Relaxed structures from a DFT study of these cases:
- butanethiol adsorbed on GaN(0001), with OH on three in four of the top Ga atoms and H2O on the rest
- the reaction OH* + BuSH → SBu* + H2O (BuSH = butanethiol) on GaN(0001), with OH on three in four of the top Ga atoms and H2O on the rest

They can include metastable forms and reference structures, such as a clean host or a free molecule. Learned potentials proposed many of the starting structures, and made any amorphous part.

A slab (Ga48H24N48O12), relaxed in r2SCAN+rVV10 with the first 57 atoms held:
132
Lattice="11.0056 0 0 -5.5028 9.5311 0 0 0 32.5" pbc="T T F"
H 1.828 0.011 6
H -0.904 1.588 6.001
H 1.827 3.166 6.001
H 7.331 3.188 6
H 4.599 4.765 6.001
H 7.33 6.343 6
H 1.828 6.365 6.001
H -0.904 7.942 6.001
H 1.828 9.52 6.001
N 7.339 0.003 7.021
N 4.586 1.588 6.954
N 10.085 1.588 7.021
N 1.836 3.18 7.021
N 7.339 3.174 7.02
N -0.917 4.766 6.954
N 4.582 4.765 7.021
N -3.667 6.357 7.02
N 1.836 6.351 7.021
N -0.921 7.942 7.021
N 4.586 7.942 6.954
N -3.667 9.528 7.02
Ga 3.708 0.068 7.604
Ga 0.917 1.588 7.64
Ga 6.341 1.589 7.604
Ga 3.708 3.109 7.604
Ga -1.795 3.245 7.604
Ga 0.839 4.766 7.604
Ga 6.42 4.765 7.64
Ga -1.795 6.286 7.604
Ga 3.708 6.422 7.604
Ga 0.917 7.942 7.64
Ga 6.342 7.943 7.604
Ga 3.708 9.463 7.604
N 3.668 0 9.56
N 9.171 0 9.56
N 0.917 1.588 9.56
N 6.42 1.588 9.56
N -1.834 3.177 9.56
N 3.668 3.177 9.56
N 0.917 4.766 9.56
N 6.42 4.766 9.56
N -1.834 6.354 9.56
N 3.668 6.354 9.56
N -4.586 7.943 9.56
N 0.917 7.943 9.56
Ga 1.834 0 10.198
Ga 7.337 0 10.198
Ga -0.917 1.588 10.198
Ga 4.586 1.588 10.198
Ga 1.834 3.177 10.198
Ga 7.337 3.177 10.198
Ga -0.917 4.766 10.198
Ga 4.586 4.766 10.198
Ga -3.668 6.354 10.198
Ga 1.834 6.354 10.198
Ga -0.917 7.943 10.198
Ga 4.586 7.943 10.198
N -0.913 1.601 12.132
N 1.836 3.172 12.143
N 7.336 3.164 12.144
N -0.917 4.774 12.142
N 4.586 4.769 12.142
N 7.339 6.341 12.133
N 1.828 6.356 12.142
N -0.913 7.941 12.145
N 4.585 7.955 12.135
N -3.667 9.526 12.13
N 1.824 9.527 12.15
N 4.589 1.591 12.153
Ga 9.168 0.021 12.772
Ga 0.918 1.576 12.779
Ga 6.419 1.582 12.824
Ga -1.831 3.19 12.793
Ga 3.671 3.178 12.785
Ga 0.914 4.764 12.788
Ga 6.427 4.753 12.782
Ga -1.837 6.357 12.803
Ga 3.664 6.368 12.764
Ga -4.579 7.931 12.767
Ga 0.914 7.938 12.818
Ga -1.835 9.528 12.79
N 9.179 0.04 14.706
N 0.929 1.567 14.711
N -1.83 3.202 14.728
N 6.419 4.735 14.714
N 0.922 4.753 14.735
N -1.852 6.359 14.746
N 3.676 6.388 14.709
N 6.425 7.919 14.7
N -1.843 9.53 14.722
N 6.414 1.569 14.798
N 3.67 3.197 14.752
N 0.916 7.921 14.771
Ga 1.824 3.161 15.306
Ga 4.597 4.792 15.284
Ga 4.599 7.981 15.265
Ga -0.901 1.623 15.366
Ga 4.562 1.578 15.391
Ga 7.355 3.167 15.399
Ga -0.918 4.78 15.403
Ga 1.848 6.335 15.389
Ga 7.319 6.338 15.383
Ga -0.937 7.946 15.399
Ga -3.669 9.508 15.37
Ga 1.857 9.505 15.405
O 4.233 1.658 17.209
O -0.634 1.801 17.173
O 1.907 2.852 17.224
O 7.609 3.307 17.217
O -0.704 5.088 17.2
O 4.594 5.069 17.2
O 2.186 6.099 17.187
O 6.969 6.222 17.199
O -1.032 8.176 17.216
O 4.676 8.229 17.187
O -3.949 9.37 17.192
O 2.248 9.375 17.202
H 2.747 2.3 17.399
H 3.718 5.528 17.419
H 5.407 5.64 17.394
H 5.535 8.735 17.387
H 3.857 8.751 17.431
H 1.09 2.346 17.478
H 7.397 5.41 17.518
H 4.291 0.765 17.585
H 9.548 2.07 17.603
H 1.439 5.646 17.606
H -0.982 7.311 17.649
H -3.292 8.762 17.565
H 6.914 2.874 17.728
H -1.177 4.443 17.736
H 1.574 8.881 17.684

A slab (Ga48H24N48O12), relaxed in r2SCAN+rVV10 with the first 57 atoms held:
132
Lattice="11.0056 0 0 -5.5028 9.5311 0 0 0 32.5" pbc="T T F"
H 1.828 0.011 6
H -0.904 1.588 6.001
H 1.827 3.166 6.001
H 7.331 3.188 6
H 4.599 4.765 6.001
H 7.33 6.343 6
H 1.828 6.365 6.001
H -0.904 7.942 6.001
H 1.828 9.52 6.001
N 7.339 0.003 7.021
N 4.586 1.588 6.954
N 10.085 1.588 7.021
N 1.836 3.18 7.021
N 7.339 3.174 7.02
N -0.917 4.766 6.954
N 4.582 4.765 7.021
N -3.667 6.357 7.02
N 1.836 6.351 7.021
N -0.921 7.942 7.021
N 4.586 7.942 6.954
N -3.667 9.528 7.02
Ga 3.708 0.068 7.604
Ga 0.917 1.588 7.64
Ga 6.341 1.589 7.604
Ga 3.708 3.109 7.604
Ga -1.795 3.245 7.604
Ga 0.839 4.766 7.604
Ga 6.42 4.765 7.64
Ga -1.795 6.286 7.604
Ga 3.708 6.422 7.604
Ga 0.917 7.942 7.64
Ga 6.342 7.943 7.604
Ga 3.708 9.463 7.604
N 3.668 0 9.56
N 9.171 0 9.56
N 0.917 1.588 9.56
N 6.42 1.588 9.56
N -1.834 3.177 9.56
N 3.668 3.177 9.56
N 0.917 4.766 9.56
N 6.42 4.766 9.56
N -1.834 6.354 9.56
N 3.668 6.354 9.56
N -4.586 7.943 9.56
N 0.917 7.943 9.56
Ga 1.834 0 10.198
Ga 7.337 0 10.198
Ga -0.917 1.588 10.198
Ga 4.586 1.588 10.198
Ga 1.834 3.177 10.198
Ga 7.337 3.177 10.198
Ga -0.917 4.766 10.198
Ga 4.586 4.766 10.198
Ga -3.668 6.354 10.198
Ga 1.834 6.354 10.198
Ga -0.917 7.943 10.198
Ga 4.586 7.943 10.198
N -0.917 1.594 12.141
N 4.585 1.6 12.139
N 1.83 3.178 12.149
N 7.34 3.163 12.137
N -0.915 4.769 12.145
N 4.587 4.778 12.137
N 7.336 6.338 12.133
N 1.832 6.351 12.148
N -0.912 7.948 12.137
N 4.581 7.954 12.142
N -3.668 9.524 12.138
N 1.835 9.522 12.145
Ga 3.677 0.01 12.775
Ga 9.17 0.013 12.806
Ga 0.913 1.581 12.774
Ga 6.417 1.578 12.797
Ga -1.834 3.184 12.802
Ga 3.674 3.192 12.783
Ga 6.421 4.741 12.779
Ga 0.911 4.769 12.808
Ga -1.832 6.359 12.776
Ga 3.669 6.369 12.796
Ga 0.917 7.938 12.805
Ga 6.416 7.926 12.762
N 3.675 0.023 14.717
N 0.929 1.561 14.718
N 6.401 1.56 14.734
N -1.834 3.192 14.741
N 3.675 3.216 14.731
N 6.426 4.722 14.709
N -1.841 6.373 14.714
N 3.676 6.393 14.738
N 0.905 7.922 14.747
N 6.429 7.906 14.706
N 9.175 0.033 14.757
N 0.908 4.755 14.778
Ga 1.844 3.164 15.297
Ga 7.339 6.309 15.281
Ga -3.655 9.501 15.268
Ga -0.906 1.622 15.399
Ga 4.582 1.609 15.385
Ga 7.332 3.134 15.399
Ga -0.944 4.78 15.414
Ga 4.601 4.803 15.37
Ga 1.846 6.35 15.405
Ga -0.927 7.954 15.365
Ga 4.598 7.977 15.381
Ga 1.822 9.515 15.396
O 4.236 1.678 17.203
O -0.524 1.88 17.191
O 1.898 2.898 17.212
O 7.287 3.026 17.217
O -1.141 4.978 17.229
O 4.855 5.022 17.187
O 7.203 6.029 17.208
O 2.076 6.43 17.223
O -1.243 7.938 17.196
O 4.991 8.21 17.179
O -3.666 9.24 17.19
O 1.791 9.519 17.224
H 1.037 2.417 17.433
H 2.733 2.358 17.412
H 6.271 5.597 17.368
H -2.872 8.688 17.427
H -4.558 8.765 17.38
H 7.319 2.103 17.512
H -3.095 5.404 17.49
H -1.023 5.914 17.463
H 4.882 2.25 17.642
H -1.165 2.467 17.616
H 4.141 5.566 17.556
H -0.685 8.595 17.637
H 1.857 8.611 17.557
H 4.344 8.767 17.629
H 1.442 5.891 17.709

A slab (C4Ga48H32N48O11S), relaxed in r2SCAN+rVV10 with the first 57 atoms held:
144
Lattice="11.0056 0 0 -5.5028 9.5311 0 0 0 32.5" pbc="T T F"
H 1.828 0.011 6
H -0.904 1.588 6.001
H 1.827 3.166 6.001
H 7.331 3.188 6
H 4.599 4.765 6.001
H 7.33 6.343 6
H 1.828 6.365 6.001
H -0.904 7.942 6.001
H 1.828 9.52 6.001
N 7.339 0.003 7.021
N 4.586 1.588 6.954
N 10.085 1.588 7.021
N 1.836 3.18 7.021
N 7.339 3.174 7.02
N -0.917 4.766 6.954
N 4.582 4.765 7.021
N -3.667 6.357 7.02
N 1.836 6.351 7.021
N -0.921 7.942 7.021
N 4.586 7.942 6.954
N -3.667 9.528 7.02
Ga 3.708 0.068 7.604
Ga 0.917 1.588 7.64
Ga 6.341 1.589 7.604
Ga 3.708 3.109 7.604
Ga -1.795 3.245 7.604
Ga 0.839 4.766 7.604
Ga 6.42 4.765 7.64
Ga -1.795 6.286 7.604
Ga 3.708 6.422 7.604
Ga 0.917 7.942 7.64
Ga 6.342 7.943 7.604
Ga 3.708 9.463 7.604
N 3.668 0 9.56
N 9.171 0 9.56
N 0.917 1.588 9.56
N 6.42 1.588 9.56
N -1.834 3.177 9.56
N 3.668 3.177 9.56
N 0.917 4.766 9.56
N 6.42 4.766 9.56
N -1.834 6.354 9.56
N 3.668 6.354 9.56
N -4.586 7.943 9.56
N 0.917 7.943 9.56
Ga 1.834 0 10.198
Ga 7.337 0 10.198
Ga -0.917 1.588 10.198
Ga 4.586 1.588 10.198
Ga 1.834 3.177 10.198
Ga 7.337 3.177 10.198
Ga -0.917 4.766 10.198
Ga 4.586 4.766 10.198
Ga -3.668 6.354 10.198
Ga 1.834 6.354 10.198
Ga -0.917 7.943 10.198
Ga 4.586 7.943 10.198
N 4.595 1.593 12.135
N 1.823 3.171 12.131
N 7.339 3.169 12.14
N -0.917 4.768 12.141
N 4.582 4.776 12.123
N -3.664 6.344 12.135
N 1.829 6.363 12.145
N -0.905 7.943 12.147
N 4.579 7.956 12.149
N -3.662 9.529 12.134
N 10.08 1.582 12.15
N 1.835 9.526 12.164
Ga 3.684 0.007 12.774
Ga 9.163 0.003 12.839
Ga 0.91 1.58 12.77
Ga 6.421 1.586 12.813
Ga -1.831 3.183 12.798
Ga 3.667 3.184 12.755
Ga 0.916 4.769 12.784
Ga 6.41 4.753 12.767
Ga -1.826 6.355 12.789
Ga 3.665 6.36 12.788
Ga 0.921 7.944 12.836
Ga 6.42 7.935 12.752
N 3.686 0.017 14.713
N 0.921 1.562 14.711
N -1.826 3.192 14.739
N 3.656 3.199 14.672
N 0.921 4.755 14.722
N 6.401 4.751 14.69
N -1.835 6.361 14.743
N 3.672 6.369 14.72
N -4.565 7.927 14.693
N 9.175 0.003 14.83
N 6.408 1.593 14.766
N 0.917 7.94 14.799
Ga 1.842 3.173 15.28
Ga 7.331 6.321 15.269
Ga -3.648 9.515 15.262
Ga -0.904 1.62 15.406
Ga 4.557 1.625 15.372
Ga 7.337 3.183 15.365
Ga -0.9 4.778 15.409
Ga 4.575 4.771 15.371
Ga 1.852 6.333 15.41
Ga 4.616 7.918 15.366
Ga -0.925 7.952 15.395
Ga 7.325 0.011 15.498
O 4.19 1.793 17.178
O -0.559 1.856 17.211
O 1.843 2.88 17.184
O 7.441 3.561 17.168
O 4.562 4.664 17.195
O -0.641 4.92 17.212
O 7.189 6.074 17.198
O 2.102 6.19 17.214
O 5.114 7.741 17.156
O -1.32 8.054 17.218
O -3.526 9.249 17.18
H -2.609 8.731 17.344
H 2.669 2.314 17.363
H 0.974 2.402 17.39
H 7.181 5.053 17.369
H 6.293 6.441 17.416
H 4.534 2.665 17.458
H 3.715 5.052 17.483
H -4.302 8.736 17.492
H -1.091 2.586 17.563
H -1.225 5.577 17.609
H 1.302 5.789 17.592
S 6.954 0.354 17.711
H 7.19 2.811 17.729
H 4.372 7.517 17.73
H -0.632 8.57 17.676
H 3.76 9.465 18.208
H 2.708 8.096 18.698
C 2.826 9.183 18.69
H 5.501 9.014 19.547
C 8.282 0.216 20.102
H 8.392 1.306 20.053
H -0.074 1.026 20.387
H 7.302 0.015 20.544
C 5.289 9.48 20.511
C 3.877 9.163 20.992
H 3.745 8.078 21.061
H -4.969 9.123 21.221
H 9.245 0.022 22.005

A slab (C4Ga48H32N48O11S), relaxed in r2SCAN+rVV10 with the first 57 atoms held:
144
Lattice="11.0056 0 0 -5.5028 9.5311 0 0 0 32.5" pbc="T T F"
H 1.828 0.011 6
H -0.904 1.588 6.001
H 1.827 3.166 6.001
H 7.331 3.188 6
H 4.599 4.765 6.001
H 7.33 6.343 6
H 1.828 6.365 6.001
H -0.904 7.942 6.001
H 1.828 9.52 6.001
N 7.339 0.003 7.021
N 4.586 1.588 6.954
N 10.085 1.588 7.021
N 1.836 3.18 7.021
N 7.339 3.174 7.02
N -0.917 4.766 6.954
N 4.582 4.765 7.021
N -3.667 6.357 7.02
N 1.836 6.351 7.021
N -0.921 7.942 7.021
N 4.586 7.942 6.954
N -3.667 9.528 7.02
Ga 3.708 0.068 7.604
Ga 0.917 1.588 7.64
Ga 6.341 1.589 7.604
Ga 3.708 3.109 7.604
Ga -1.795 3.245 7.604
Ga 0.839 4.766 7.604
Ga 6.42 4.765 7.64
Ga -1.795 6.286 7.604
Ga 3.708 6.422 7.604
Ga 0.917 7.942 7.64
Ga 6.342 7.943 7.604
Ga 3.708 9.463 7.604
N 3.668 0 9.56
N 9.171 0 9.56
N 0.917 1.588 9.56
N 6.42 1.588 9.56
N -1.834 3.177 9.56
N 3.668 3.177 9.56
N 0.917 4.766 9.56
N 6.42 4.766 9.56
N -1.834 6.354 9.56
N 3.668 6.354 9.56
N -4.586 7.943 9.56
N 0.917 7.943 9.56
Ga 1.834 0 10.198
Ga 7.337 0 10.198
Ga -0.917 1.588 10.198
Ga 4.586 1.588 10.198
Ga 1.834 3.177 10.198
Ga 7.337 3.177 10.198
Ga -0.917 4.766 10.198
Ga 4.586 4.766 10.198
Ga -3.668 6.354 10.198
Ga 1.834 6.354 10.198
Ga -0.917 7.943 10.198
Ga 4.586 7.943 10.198
N 4.595 1.593 12.135
N 1.823 3.171 12.13
N 7.339 3.169 12.14
N -0.917 4.768 12.141
N 4.581 4.776 12.124
N 7.342 6.343 12.134
N 1.829 6.363 12.146
N -0.905 7.942 12.147
N 4.579 7.956 12.149
N -3.662 9.529 12.133
N 10.08 1.581 12.15
N 1.835 9.526 12.164
Ga 3.684 0.007 12.774
Ga 9.163 0.003 12.84
Ga 0.91 1.58 12.77
Ga 6.42 1.586 12.813
Ga -1.831 3.183 12.798
Ga 3.667 3.184 12.756
Ga 0.916 4.769 12.784
Ga 6.41 4.752 12.766
Ga -1.826 6.355 12.788
Ga 3.665 6.361 12.791
Ga 0.921 7.944 12.837
Ga 6.42 7.934 12.752
N 3.687 0.017 14.713
N 0.92 1.561 14.711
N -1.826 3.191 14.738
N 3.656 3.2 14.673
N 6.401 4.75 14.69
N 0.921 4.754 14.721
N -1.835 6.36 14.74
N 3.673 6.372 14.724
N -4.563 7.925 14.691
N 9.173 0.003 14.833
N 6.407 1.592 14.767
N 0.916 7.939 14.8
Ga 1.841 3.173 15.28
Ga 7.332 6.319 15.269
Ga -3.647 9.515 15.26
Ga -0.905 1.621 15.406
Ga 4.556 1.625 15.373
Ga 7.338 3.182 15.362
Ga -0.9 4.779 15.407
Ga 4.575 4.771 15.371
Ga 1.851 6.331 15.411
Ga -0.926 7.95 15.397
Ga 4.619 7.921 15.368
Ga 7.321 0.011 15.5
O 4.188 1.797 17.178
O -0.563 1.855 17.211
O 1.838 2.879 17.185
O 7.446 3.547 17.169
O 4.568 4.666 17.196
O -0.647 4.922 17.211
O 7.201 6.056 17.198
O 2.091 6.18 17.215
O 5.145 7.768 17.155
O -1.331 8.041 17.215
O -3.543 9.247 17.178
H -2.636 8.73 17.346
H 2.665 2.313 17.363
H 0.969 2.401 17.389
H 7.196 5.032 17.364
H 6.308 6.416 17.429
H 4.526 2.672 17.455
H 3.727 5.063 17.489
H -4.328 8.722 17.463
H -1.096 2.584 17.564
H -1.222 5.592 17.6
H 1.291 5.771 17.585
S 6.938 0.345 17.714
H 7.169 2.802 17.724
H -0.642 8.549 17.68
H 4.414 7.612 17.763
H 3.742 9.509 18.228
H 2.732 8.064 18.594
C 2.815 9.153 18.671
H 5.509 9.398 19.524
C 8.231 0.06 20.126
H 8.228 1.155 20.173
C 10.75 0.1 20.558
H -0.261 1.189 20.648
H 1.779 9.254 20.553
H 3.92 7.954 20.862
C 3.895 9.046 20.951
H -4.962 9.245 21.197
H 3.703 9.259 22.007
